Relaxed structures: R3c BiFeO3(11-20) on P4mm BaTiO3(110)

1 cell of BiFeO3(11-20) on 2 of BaTiO3(110), with [1-10-1] along [1-10]; the film is strained by +2.5% and +0.6% in the plane and −1.2% along its normal. The learned potential PET-MAD placed the film on the substrate, for up to three pairs of terminations. DFT then relaxed up to 6 Å on each side of the interface, with the rest of the substrate held and the rest of the film rigid, and the same atoms of each slab alone.

The interface (14 Ba, 14 Bi, 14 Fe, 84 O and 14 Ti atoms), relaxed in r2SCAN+rVV10:
140
Lattice="0 5.6231 0 -8.0758 0 0 0 0 51.84" pbc="T T F"
O -6.103 1.396 6.664
O -2.065 1.396 6.664
Ba -4.04 5.618 7.685
Ba -0.002 5.618 7.685
O -4.111 2.929 7.846
O -0.073 2.929 7.846
Ti -6.017 2.592 7.928
Ti -1.979 2.592 7.928
O -6.12 4.353 9.17
O -2.082 4.353 9.17
O -6.091 1.456 9.334
O -2.053 1.456 9.334
Ti -5.972 5.542 10.64
Ti -1.935 5.542 10.64
O -4.129 5.612 10.638
O -0.091 5.612 10.638
Ba -8.06 2.79 10.684
Ba -4.022 2.79 10.684
O -6.101 1.406 12.066
O -2.063 1.406 12.066
O -6.101 4.217 12.066
O -2.063 4.217 12.066
Ba -8.063 0 13.472
Ba -4.025 0 13.472
Ti -5.989 2.812 13.472
O -4.123 2.812 13.472
Ti -1.951 2.812 13.472
O -0.085 2.812 13.472
O -6.101 1.406 14.878
O -2.063 1.406 14.878
O -6.101 4.217 14.878
O -2.063 4.217 14.878
Ti -5.989 0 16.283
O -4.123 0 16.283
Ti -1.951 0 16.283
O -0.085 0 16.283
Ba -8.063 2.812 16.283
Ba -4.025 2.812 16.283
O -6.101 1.406 17.689
O -2.063 1.406 17.689
O -6.101 4.217 17.689
O -2.063 4.217 17.689
Ba -8.063 0 19.095
Ba -4.025 0 19.095
Ti -5.989 2.812 19.095
O -4.123 2.812 19.095
Ti -1.951 2.812 19.095
O -0.085 2.812 19.095
O -6.107 1.42 20.505
O -2.066 1.413 20.486
O -6.107 4.229 20.494
O -2.065 4.222 20.502
O -4.136 0.006 21.89
O -0.093 0.007 21.912
Ba -8.064 2.812 21.891
Ba -4.02 2.814 21.896
Ti -5.98 5.611 21.898
Ti -1.944 5.615 21.907
O -6.099 1.399 23.335
O -2.09 1.427 23.274
O -6.093 4.221 23.287
O -2.082 4.255 23.319
Ba -4.031 0.023 24.703
Ba 0 0.024 24.718
Ti -5.979 2.81 24.697
Ti -1.919 2.774 24.706
O -0.097 2.824 24.663
O -4.143 2.836 24.759
O -2.043 1.372 26.019
O -6.27 4.205 26.047
O -6.202 1.514 26.186
O -2.101 4.08 26.182
O -4.084 5.402 27.389
Fe -5.976 0.079 27.478
Fe -1.983 0.114 27.475
Bi -7.688 3.15 27.482
Bi -3.703 3.197 27.501
O -0.036 5.39 27.703
O -5.987 3.845 28.643
O -2.409 1.44 28.801
O -2.342 4.197 28.94
O -5.999 1.037 29.151
O -0.037 2.546 29.885
Bi -7.797 0.312 30.242
Bi -3.742 0.318 30.218
Fe -1.92 2.807 30.238
Fe -6.003 2.803 30.269
O -4.106 2.531 30.608
O -1.932 1.042 31.366
O -6.488 4.231 31.496
O -6.508 1.411 31.745
O -1.989 3.873 31.856
O -4.109 5.347 32.63
Bi -7.799 3.107 32.998
Bi -3.762 3.105 32.973
Fe -5.991 5.605 32.978
Fe -1.954 5.605 32.992
O -0.072 5.347 33.34
O -6.024 3.873 34.113
O -2.413 1.376 34.242
O -2.413 4.185 34.473
O -6.027 1.061 34.602
O -0.071 2.536 35.376
Bi -7.8 0.293 35.719
Bi -3.761 0.295 35.744
Fe -5.992 2.793 35.738
Fe -1.954 2.793 35.724
O -4.11 2.536 36.086
O -1.986 1.061 36.859
O -6.451 4.188 36.987
O -6.451 1.373 37.218
O -1.989 3.873 37.347
O -4.109 5.347 38.121
Bi -7.799 3.107 38.489
Bi -3.762 3.105 38.464
Fe -5.991 5.605 38.469
Fe -1.954 5.605 38.483
O -0.072 5.347 38.831
O -6.024 3.873 39.605
O -2.413 1.376 39.733
O -2.405 4.21 39.945
O -6.061 1.058 40.083
O -0.149 2.5 40.782
Bi -7.966 0.343 41.068
Bi -3.821 0.31 41.169
Fe -5.971 2.758 41.203
Fe -2.026 2.81 41.238
O -4.093 2.529 41.509
O -1.988 1.009 42.36
O -6.674 4.097 42.366
O -6.527 1.478 42.726
O -1.795 3.791 42.839
O -4.305 5.337 43.33
Fe -6.14 5.486 43.648
Fe -1.702 5.474 43.787
Bi -7.689 3.124 44.036
O -7.984 5.38 44.244
Bi -3.802 3.483 44.306
O -5.886 4.005 44.925
O -2.554 4.85 45.269

The strained slab of R3c BiFeO3(11-20) alone (14 Bi, 14 Fe and 42 O atoms), relaxed in r2SCAN+rVV10:
70
Lattice="0 5.6231 0 -8.0758 0 0 0 0 33.6" pbc="T T F"
O -6.66 4.759 7.214
O -1.847 3.956 7.573
Bi -7.902 3.453 8.245
O -3.975 5.455 8.193
Bi -3.668 3.132 8.48
Fe -5.779 5.491 8.66
Fe -2.136 5.547 8.796
O -0.265 5.329 9.207
O -2.512 1.559 9.726
O -5.753 3.859 9.685
O -2.667 4.196 10.13
O -6.014 1.055 10.167
O -0.081 2.59 10.984
Bi -7.835 0.364 11.335
Fe -1.968 2.793 11.308
Fe -6.059 2.852 11.259
Bi -3.939 0.361 11.45
O -4.151 2.536 11.744
O -2.007 1.048 12.394
O -6.479 4.252 12.544
O -6.423 1.45 12.836
O -2.006 3.881 12.916
O -4.125 5.355 13.69
Bi -3.778 3.113 14.033
Fe -6.008 5.613 14.038
Bi -7.815 3.115 14.058
Fe -1.971 5.613 14.052
O -0.088 5.355 14.4
O -6.041 3.881 15.173
O -2.429 1.384 15.301
O -2.43 4.193 15.532
O -6.044 1.069 15.661
O -0.087 2.544 16.435
Bi -7.816 0.301 16.778
Bi -3.777 0.303 16.803
Fe -6.009 2.801 16.797
Fe -1.97 2.801 16.783
O -4.126 2.544 17.145
O -2.003 1.069 17.919
O -6.467 4.196 18.047
O -6.468 1.381 18.278
O -2.006 3.881 18.407
O -4.125 5.355 19.181
Bi -7.815 3.115 19.549
Bi -3.778 3.113 19.524
Fe -6.008 5.613 19.529
Fe -1.971 5.613 19.543
O -0.088 5.355 19.891
O -6.041 3.881 20.664
O -2.429 1.384 20.793
O -2.421 4.219 21.005
O -6.077 1.066 21.143
O -0.165 2.508 21.842
Bi -7.982 0.351 22.128
Bi -3.837 0.318 22.228
Fe -5.987 2.766 22.263
Fe -2.042 2.818 22.298
O -4.109 2.537 22.569
O -2.005 1.017 23.42
O -6.69 4.105 23.425
O -6.543 1.486 23.786
O -1.812 3.799 23.898
O -4.321 5.345 24.39
Fe -6.157 5.494 24.707
Fe -1.718 5.482 24.847
Bi -7.706 3.132 25.096
O -8.001 5.388 25.303
Bi -3.818 3.491 25.366
O -5.902 4.013 25.985
O -2.57 4.858 26.328

The interface (14 Ba, 14 Bi, 14 Fe, 84 O and 14 Ti atoms), relaxed in r2SCAN+rVV10:
140
Lattice="0 5.6231 0 -8.0758 0 0 0 0 51.84" pbc="T T F"
O -6.103 1.396 6.737
O -2.065 1.396 6.737
Ba -4.04 5.618 7.758
Ba -0.002 5.618 7.758
O -4.111 2.929 7.92
O -0.073 2.929 7.92
Ti -6.017 2.592 8.001
Ti -1.979 2.592 8.001
O -6.12 4.353 9.244
O -2.082 4.353 9.244
O -6.091 1.456 9.408
O -2.053 1.456 9.408
Ti -5.972 5.542 10.714
Ti -1.935 5.542 10.714
O -4.129 5.612 10.711
O -0.091 5.612 10.711
Ba -8.06 2.79 10.757
Ba -4.022 2.79 10.757
O -6.101 1.406 12.139
O -2.063 1.406 12.139
O -6.101 4.217 12.139
O -2.063 4.217 12.139
Ba -8.063 0 13.545
Ba -4.025 0 13.545
Ti -5.989 2.812 13.545
O -4.123 2.812 13.545
Ti -1.951 2.812 13.545
O -0.085 2.812 13.545
O -6.101 1.406 14.951
O -2.063 1.406 14.951
O -6.101 4.217 14.951
O -2.063 4.217 14.951
Ti -5.989 0 16.357
O -4.123 0 16.357
Ti -1.951 0 16.357
O -0.085 0 16.357
Ba -8.063 2.812 16.357
Ba -4.025 2.812 16.357
O -6.101 1.406 17.762
O -2.063 1.406 17.762
O -6.101 4.217 17.762
O -2.063 4.217 17.762
Ba -8.063 0 19.168
Ba -4.025 0 19.168
Ti -5.989 2.812 19.168
O -4.123 2.812 19.168
Ti -1.951 2.812 19.168
O -0.085 2.812 19.168
O -6.103 1.402 20.576
O -2.069 1.396 20.567
O -6.103 4.21 20.559
O -2.069 4.204 20.578
Ti -5.982 0.01 21.981
Ti -1.942 0.013 21.971
Ba -8.058 2.81 21.969
Ba -4.027 2.812 21.965
O -4.131 5.618 21.986
O -0.099 5.618 21.964
O -6.128 4.198 23.347
O -6.119 1.37 23.392
O -2.055 1.405 23.36
O -2.062 4.227 23.408
O -4.135 2.802 24.736
Ti -1.941 2.815 24.769
O -0.105 2.789 24.832
Ti -5.957 2.851 24.78
Ba -8.069 5.603 24.777
Ba -4.038 5.601 24.791
O -2.232 1.42 26.12
O -6.081 4.253 26.093
O -6.139 1.546 26.254
O -2.164 4.111 26.26
O -0.047 0.225 27.462
Fe -6.02 5.513 27.548
Bi -7.741 2.43 27.574
Bi -3.65 2.477 27.554
Fe -1.938 5.548 27.551
O -4.073 0.237 27.776
O -1.948 1.784 28.716
O -6.447 4.187 28.874
O -6.38 1.431 29.013
O -1.961 4.592 29.225
O -4.075 3.082 29.957
Fe -5.957 2.821 30.311
Fe -1.965 2.826 30.342
Bi -7.78 5.31 30.291
Bi -3.759 5.316 30.315
O -0.068 3.097 30.681
O -5.969 4.587 31.439
O -2.45 1.397 31.568
O -2.47 4.217 31.818
O -6.027 1.756 31.929
O -0.07 0.281 32.703
Bi -7.799 2.524 33.046
Fe -5.992 0.024 33.065
Fe -1.953 0.024 33.051
Bi -3.76 2.522 33.071
O -4.109 0.282 33.413
O -1.986 1.756 34.186
O -6.45 4.253 34.315
O -6.451 1.444 34.546
O -1.989 4.567 34.675
O -4.108 3.093 35.449
Fe -5.991 2.835 35.797
Fe -1.954 2.835 35.811
Bi -7.798 5.334 35.817
Bi -3.761 5.335 35.792
O -0.071 3.093 36.159
O -6.024 4.567 36.932
O -2.412 1.441 37.06
O -2.413 4.255 37.291
O -6.027 1.756 37.42
O -0.07 0.281 38.194
Fe -1.953 0.024 38.542
Bi -7.799 2.524 38.537
Fe -5.992 0.024 38.556
Bi -3.76 2.522 38.562
O -4.109 0.282 38.904
O -1.986 1.756 39.678
O -6.45 4.253 39.806
O -6.448 1.43 39.989
O -1.972 4.607 40.182
O -4.043 3.061 40.91
Fe -5.904 2.802 41.25
Fe -2.051 2.822 41.347
Bi -7.74 5.314 41.251
Bi -3.765 5.35 41.272
O -0.174 3.104 41.667
O -5.983 4.475 42.299
O -2.49 1.34 42.545
O -6.097 1.677 42.729
O -2.52 4.213 42.86
O -7.993 5.569 43.834
Fe -1.812 5.588 43.848
Bi -7.803 2.332 43.851
Fe -6.179 4.934 44.123
Bi -3.957 2.055 44.378
O -4.804 0.226 44.772
O -6.34 3.339 44.993
O -2.241 1.072 45.198

The strained slab of R3c BiFeO3(11-20) alone (14 Bi, 14 Fe and 42 O atoms), relaxed in r2SCAN+rVV10:
70
Lattice="0 5.6231 0 -8.0758 0 0 0 0 32" pbc="T T F"
O -6.165 1.288 6.594
O -2.244 3.504 6.877
O -0.512 0.231 7.232
Bi -7.911 2.178 7.456
Fe -2.112 5.137 7.74
Fe -5.906 0.015 7.875
Bi -3.775 2.441 7.88
O -4.01 5.58 7.969
O -6.587 4.204 8.93
O -2.097 1.65 8.973
O -6.559 1.353 9.219
O -1.921 4.504 9.544
O -4.182 3.075 10.061
Fe -6.095 2.809 10.459
Fe -1.936 2.755 10.516
Bi -7.825 5.295 10.478
Bi -3.744 5.292 10.57
O -0.058 3.04 10.908
O -5.989 4.583 11.599
O -2.479 1.374 11.78
O -2.511 4.173 12.042
O -6.042 1.751 12.13
O -0.086 0.277 12.904
Bi -7.814 2.519 13.247
Fe -6.007 0.019 13.266
Fe -1.968 0.019 13.252
Bi -3.776 2.517 13.272
O -4.124 0.277 13.614
O -2.001 1.751 14.387
O -6.465 4.248 14.515
O -6.466 1.439 14.746
O -2.004 4.563 14.875
O -4.123 3.088 15.649
Fe -6.006 2.831 15.997
Fe -1.969 2.831 16.011
Bi -7.814 5.329 16.017
Bi -3.776 5.331 15.992
O -0.086 3.088 16.36
O -6.039 4.563 17.133
O -2.428 1.437 17.261
O -2.428 4.251 17.492
O -6.042 1.751 17.621
O -0.086 0.277 18.395
Fe -1.968 0.019 18.743
Bi -7.814 2.519 18.738
Fe -6.007 0.019 18.757
Bi -3.776 2.517 18.763
O -4.124 0.277 19.105
O -2.001 1.751 19.878
O -6.465 4.248 20.007
O -6.463 1.425 20.189
O -1.987 4.602 20.383
O -4.058 3.056 21.111
Fe -5.92 2.797 21.451
Fe -2.066 2.817 21.548
Bi -7.755 5.309 21.451
Bi -3.78 5.345 21.473
O -0.189 3.099 21.868
O -5.998 4.471 22.499
O -2.505 1.335 22.746
O -6.112 1.673 22.93
O -2.536 4.208 23.06
O -8.009 5.564 24.035
Fe -1.827 5.584 24.049
Bi -7.818 2.327 24.052
Fe -6.194 4.929 24.323
Bi -3.972 2.05 24.578
O -4.819 0.221 24.973
O -6.355 3.335 25.194
O -2.257 1.067 25.398

The interface (14 Ba, 14 Bi, 14 Fe, 84 O and 14 Ti atoms), relaxed in r2SCAN+rVV10:
140
Lattice="0 5.6231 0 -8.0758 0 0 0 0 51.84" pbc="T T F"
O -6.103 1.396 6.705
O -2.065 1.396 6.705
Ba -4.04 5.618 7.726
Ba -0.002 5.618 7.726
O -4.111 2.929 7.888
O -0.073 2.929 7.888
Ti -6.017 2.592 7.969
Ti -1.979 2.592 7.969
O -6.12 4.353 9.211
O -2.082 4.353 9.211
O -6.091 1.456 9.375
O -2.053 1.456 9.375
Ba -8.06 2.79 10.725
Ba -4.022 2.79 10.725
Ti -5.972 5.542 10.681
Ti -1.935 5.542 10.681
O -4.129 5.612 10.679
O -0.091 5.612 10.679
O -6.101 1.406 12.107
O -2.063 1.406 12.107
O -6.101 4.217 12.107
O -2.063 4.217 12.107
Ba -8.063 0 13.513
Ba -4.025 0 13.513
Ti -5.989 2.812 13.513
O -4.123 2.812 13.513
Ti -1.951 2.812 13.513
O -0.085 2.812 13.513
O -6.101 1.406 14.919
O -2.063 1.406 14.919
O -6.101 4.217 14.919
O -2.063 4.217 14.919
Ti -5.989 0 16.325
O -4.123 0 16.325
Ti -1.951 0 16.325
O -0.085 0 16.325
Ba -8.063 2.812 16.325
Ba -4.025 2.812 16.325
O -6.101 1.406 17.73
O -2.063 1.406 17.73
O -6.101 4.217 17.73
O -2.063 4.217 17.73
Ba -8.063 0 19.136
Ba -4.025 0 19.136
Ti -5.989 2.812 19.136
O -4.123 2.812 19.136
Ti -1.951 2.812 19.136
O -0.085 2.812 19.136
O -6.107 1.396 20.535
O -2.065 1.402 20.544
O -6.107 4.205 20.546
O -2.066 4.211 20.527
Ti -5.98 0.013 21.939
Ti -1.944 0.009 21.949
Ba -8.064 2.812 21.933
Ba -4.02 2.81 21.938
O -4.137 5.618 21.932
O -0.093 5.617 21.953
O -6.093 1.404 23.328
O -2.09 4.198 23.316
O -2.081 1.37 23.361
O -6.099 4.226 23.377
Ti -5.979 2.814 24.739
Ti -1.918 2.85 24.748
O -0.097 2.801 24.705
Ba -4.03 5.602 24.746
O -4.143 2.788 24.8
Ba 0 5.6 24.761
O -6.269 1.419 26.09
O -2.043 4.252 26.063
O -2.099 1.544 26.223
O -6.201 4.11 26.229
O -4.083 0.225 27.431
Bi -3.702 2.43 27.542
Bi -7.688 2.475 27.525
Fe -5.974 5.546 27.521
Fe -1.982 5.512 27.518
O -0.034 0.236 27.748
O -5.984 1.784 28.685
O -2.41 4.188 28.845
O -2.342 1.43 28.983
O -5.997 4.591 29.195
O -0.035 3.083 29.927
Fe -6.002 2.825 30.311
Fe -1.918 2.821 30.281
Bi -7.797 5.316 30.286
Bi -3.743 5.311 30.262
O -4.104 3.097 30.652
O -1.929 4.588 31.407
O -6.487 1.396 31.537
O -6.507 4.218 31.786
O -1.988 1.756 31.899
O -4.107 0.281 32.673
Fe -5.989 0.024 33.021
Fe -1.953 0.024 33.035
Bi -7.797 2.522 33.041
Bi -3.76 2.524 33.016
O -0.07 0.281 33.383
O -6.023 1.756 34.156
O -2.411 4.253 34.285
O -2.412 1.444 34.516
O -6.025 4.567 34.645
O -0.069 3.093 35.419
Fe -5.99 2.835 35.781
Fe -1.952 2.835 35.767
Bi -7.798 5.335 35.762
Bi -3.759 5.333 35.786
O -4.108 3.093 36.129
O -1.985 4.567 36.902
O -6.449 1.441 37.03
O -6.449 4.255 37.261
O -1.988 1.756 37.39
O -4.107 0.281 38.164
Fe -5.989 0.024 38.512
Fe -1.953 0.024 38.526
Bi -7.797 2.522 38.532
Bi -3.76 2.524 38.507
O -0.07 0.281 38.874
O -6.023 1.756 39.648
O -2.411 4.253 39.776
O -2.422 1.416 40.017
O -5.995 4.557 40.106
O -0.163 3.051 40.769
Bi -7.954 5.219 41.081
Bi -3.808 5.295 41.221
Fe -5.926 2.753 41.295
Fe -1.985 2.734 41.355
O -4.052 3.092 41.635
O -1.895 4.537 42.373
O -6.744 4.061 42.55
O -6.372 1.47 42.674
O -1.592 1.728 42.986
O -4.328 5.367 43.5
Fe -1.533 0.061 43.88
Fe -6.15 5.3 43.854
Bi -7.616 2.541 44.078
Bi -3.731 3.489 44.367
O -7.798 0.302 44.494
O -5.805 3.774 45.012
O -2.317 4.794 45.234

The strained slab of R3c BiFeO3(11-20) alone (14 Bi, 14 Fe and 42 O atoms), relaxed in r2SCAN+rVV10:
70
Lattice="0 5.6231 0 -8.0758 0 0 0 0 32" pbc="T T F"
O -5.52 0.275 6.622
O -1.806 3.621 6.569
O -6.746 3.115 7.028
Bi -4.689 2.061 7.229
Bi -0.549 2.164 7.455
Fe -6.567 4.852 7.665
Fe -2.026 4.941 7.764
O -2.995 0.883 8.249
O -0.218 5.31 8.231
O -5.523 1.595 9.137
O -2.869 4.028 9.137
O -5.857 4.525 9.429
O -0.519 2.529 9.609
Bi -4.047 0.06 10.097
Fe -5.837 2.889 10.533
Fe -2.094 3.028 10.589
Bi -7.867 5.539 10.62
O -4.055 2.939 11.058
O -1.622 4.567 11.627
O -6.561 1.433 11.709
O -6.576 4.203 11.936
O -2.003 1.75 12.122
O -4.123 0.276 12.896
Fe -6.005 0.018 13.244
Bi -3.776 2.518 13.239
Fe -1.968 0.018 13.258
Bi -7.813 2.516 13.264
O -0.086 0.276 13.606
O -6.038 1.75 14.38
O -2.427 4.247 14.508
O -2.427 1.438 14.739
O -6.041 4.562 14.868
O -0.085 3.087 15.642
Fe -6.006 2.83 16.004
Fe -1.967 2.83 15.99
Bi -7.814 5.33 15.985
Bi -3.775 5.328 16.01
O -4.123 3.087 16.352
O -2.001 4.562 17.125
O -6.465 1.436 17.254
O -6.465 4.25 17.484
O -2.003 1.75 17.613
O -4.123 0.276 18.387
Fe -6.005 0.018 18.736
Fe -1.968 0.018 18.75
Bi -3.776 2.518 18.73
Bi -7.813 2.516 18.755
O -0.086 0.276 19.098
O -6.038 1.75 19.871
O -2.427 4.247 19.999
O -2.438 1.411 20.24
O -6.01 4.552 20.329
O -0.179 3.045 20.992
Bi -7.969 5.213 21.305
Bi -3.824 5.29 21.444
Fe -5.941 2.748 21.518
Fe -2.001 2.728 21.578
O -4.067 3.086 21.859
O -1.911 4.531 22.597
O -6.76 4.056 22.774
O -6.388 1.464 22.897
O -1.608 1.722 23.209
O -4.344 5.362 23.723
Fe -1.549 0.055 24.103
Fe -6.166 5.294 24.077
Bi -7.632 2.536 24.301
Bi -3.747 3.483 24.59
O -7.814 0.296 24.717
O -5.821 3.768 25.235
O -2.333 4.788 25.457
